Relaxed structures: Ag(111) on SiO2(111) (α-cristobalite structure)

The metal film is strained to fit the substrate, and the learned potential PET-MAD placed it. DFT then relaxed the substrate's upper half and the film's two nearest planes, with the rest of the film rigid.

The substrate's slab alone (64 O and 32 Si atoms), relaxed in r2SCAN+rVV10:
96
Lattice="3.4627 7.5825 0 -10.388 7.5825 0 0 0 32.1698" pbc="T T F"
O -2.411 3.784 5.529
O -7.701 6.009 5.5
O -0.775 6.009 5.5
O -5.874 11.367 5.529
Si -2.127 5.378 5.773
Si -5.589 12.96 5.773
O -1.011 1.303 6.311
O -3.414 6.261 6.253
O -4.474 8.885 6.311
O -6.877 13.843 6.253
Si -2.056 2.553 6.587
Si -5.518 10.136 6.587
O -6.952 9.458 6.882
O -0.027 9.458 6.882
Si -3.734 7.641 7.12
Si 3.191 7.641 7.12
O -9.209 8.147 7.672
O -2.284 8.147 7.672
O 1.288 3.142 7.768
O -1.386 3.483 7.754
O -2.175 10.724 7.768
O -4.848 11.066 7.754
Si -8.193 9.394 7.913
Si -1.268 9.394 7.913
O -4.711 7.22 8.347
O 2.214 7.22 8.347
Si 0.019 3.789 8.517
Si -3.444 11.372 8.517
O -6.625 5.366 8.651
O 0.3 5.366 8.651
Si -5.535 6.3 9.413
Si 1.39 6.3 9.413
O -7.479 9.394 9.36
O -0.554 9.394 9.36
O -0.203 3.077 9.959
O -3.666 10.66 9.959
O -4.538 5.367 10.265
O 2.387 5.367 10.265
O -6.409 7.231 10.412
O 0.516 7.231 10.412
Si -6.932 8.723 10.718
Si -0.007 8.723 10.718
O -2.21 4.555 10.861
O -5.673 12.137 10.861
Si -1.303 3.244 11.119
Si -4.766 10.826 11.119
O -2.21 1.932 11.377
O -5.673 9.515 11.377
Si -3.463 5.339 11.508
Si -6.925 12.921 11.508
O -8.101 8.747 11.8
O -1.175 8.747 11.8
O -2.889 6.787 11.879
O -6.351 14.37 11.879
O -0.466 3.417 12.506
O -3.929 10.999 12.506
O -4.312 4.766 12.754
Si -8.896 7.754 12.78
Si -1.971 7.754 12.78
O -7.774 12.349 12.754
O 0.463 1.091 13.596
O -3 8.673 13.596
O -7.862 6.953 13.718
O -0.937 6.953 13.718
Si 0.001 2.612 13.821
Si -3.461 10.195 13.821
Si -4.858 4.79 14.292
Si 2.067 4.79 14.292
O 1.197 3.441 14.521
O -2.266 11.024 14.521
O -1.276 2.414 14.793
O -5.704 6.073 14.797
O 1.221 6.073 14.797
O -4.738 9.996 14.793
O -3.446 4.674 15.104
O -6.909 12.257 15.104
Si -7.223 6.8 15.224
Si -0.298 6.8 15.224
O -6.441 8.196 15.828
O 0.484 8.196 15.828
O -0.936 5.356 15.924
O -4.398 12.939 15.924
O -8.724 7.7 15.954
O -1.798 7.7 15.954
Si -1.893 1.751 16.117
Si -5.356 9.334 16.117
Si -2.371 4.687 16.299
Si -5.834 12.27 16.299
Si -10.008 7.342 16.724
Si -3.083 7.342 16.724
O -2.29 3.155 16.928
O -5.752 10.738 16.928
O -0.72 0.872 16.973
O -4.183 8.455 16.973
O -3.132 5.852 17.315
O -6.595 13.434 17.315

The strained film alone (60 Ag atoms), relaxed in r2SCAN+rVV10:
60
Lattice="3.4627 7.5825 0 -10.388 7.5825 0 0 0 32.1698" pbc="T T F"
Ag -1.848 2.469 19.54
Ag 0.922 2.469 19.54
Ag -6.234 4.996 19.54
Ag -3.464 4.996 19.54
Ag -0.694 4.996 19.54
Ag 2.076 4.996 19.54
Ag -7.85 7.524 19.54
Ag -5.08 7.524 19.54
Ag -2.31 7.524 19.54
Ag 0.46 7.524 19.54
Ag 3.23 7.524 19.54
Ag -6.696 10.051 19.54
Ag -3.926 10.051 19.54
Ag -1.156 10.051 19.54
Ag -5.542 12.579 19.54
Ag -3.182 3.4 21.899
Ag -0.412 3.4 21.899
Ag -7.568 5.927 21.899
Ag -4.798 5.927 21.899
Ag -2.028 5.927 21.899
Ag 0.742 5.927 21.899
Ag -9.184 8.455 21.899
Ag -6.414 8.455 21.899
Ag -3.644 8.455 21.899
Ag -0.873 8.455 21.899
Ag 1.897 8.455 21.899
Ag -8.03 10.982 21.899
Ag -5.259 10.982 21.899
Ag -2.489 10.982 21.899
Ag -6.875 13.51 21.899
Ag -0.135 1.82 24.241
Ag -4.521 4.348 24.241
Ag -1.751 4.348 24.241
Ag 1.019 4.348 24.241
Ag -8.907 6.875 24.241
Ag -6.137 6.875 24.241
Ag -3.367 6.875 24.241
Ag -0.597 6.875 24.241
Ag 2.173 6.875 24.241
Ag -7.753 9.403 24.241
Ag -4.983 9.403 24.241
Ag -2.213 9.403 24.241
Ag 0.557 9.403 24.241
Ag -6.599 11.931 24.241
Ag -3.829 11.931 24.241
Ag 0.019 0.135 26.594
Ag -1.597 2.663 26.594
Ag 1.173 2.663 26.594
Ag -5.983 5.19 26.594
Ag -3.213 5.19 26.594
Ag -0.443 5.19 26.594
Ag 2.327 5.19 26.594
Ag -7.599 7.718 26.594
Ag -4.829 7.718 26.594
Ag -2.059 7.718 26.594
Ag 0.711 7.718 26.594
Ag -6.445 10.245 26.594
Ag -3.675 10.245 26.594
Ag -0.905 10.245 26.594
Ag -5.291 12.773 26.594
